Relaxed crystal structures

Sb3AsTe3 (R-3m), relaxed in r2SCAN+D4:
{"group": "R-3m", "cell": {"a": 4.214, "c": 83.99}, "sites": [["Sb", "6c", 0, 0, 0.028], ["Sb", "6c", 0, 0, 0.2535], ["Sb", "6c", 0, 0, 0.461], ["As", "6c", 0, 0, 0.3211], ["Te", "6c", 0, 0, 0.1038], ["Te", "6c", 0, 0, 0.1851], ["Te", "6c", 0, 0, 0.3925]]}

Y4TeS2 (R-3m), relaxed in r2SCAN+D4:
{"group": "R-3m", "cell": {"a": 3.966, "c": 39.231}, "sites": [["Y", "6c", 0, 0, 0.1294], ["Y", "6c", 0, 0, 0.2803], ["Te", "3a", 0, 0, 0], ["S", "6c", 0, 0, 0.4234]]}

Ta2Te3 (C2/m), relaxed in LDA:
{"group": "C2/m", "cell": {"a": 14.335, "b": 3.429, "c": 12.103, "beta": 123.24}, "sites": [["Ta", "4i", 0.0834, 0, 0.1446], ["Ta", "4i", 0.2702, 0, 0.6106], ["Te", "4i", 0.067, 0, 0.3613], ["Te", "4i", 0.3141, 0, 0.2866], ["Te", "4i", 0.3941, 0, 0.0271]]}

Bi3Sb (R3m), relaxed in r2SCAN+D4:
{"group": "R3m", "cell": {"a": 4.477, "c": 23.968}, "sites": [["Bi", "3a", 0, 0, 0], ["Bi", "3a", 0, 0, 0.2297], ["Bi", "3a", 0, 0, 0.495], ["Sb", "3a", 0, 0, 0.7308]]}

ZrSe3 (P21/m), relaxed in r2SCAN+D4:
{"group": "P2_1/m", "cell": {"a": 5.451, "b": 3.768, "c": 9.569, "beta": 97.5}, "sites": [["Zr", "2e", 0.2147, 0.25, 0.3447], ["Se", "2e", 0.0424, 0.25, 0.8247], ["Se", "2e", 0.6134, 0.25, 0.8294], ["Se", "2e", 0.7373, 0.25, 0.4463]]}
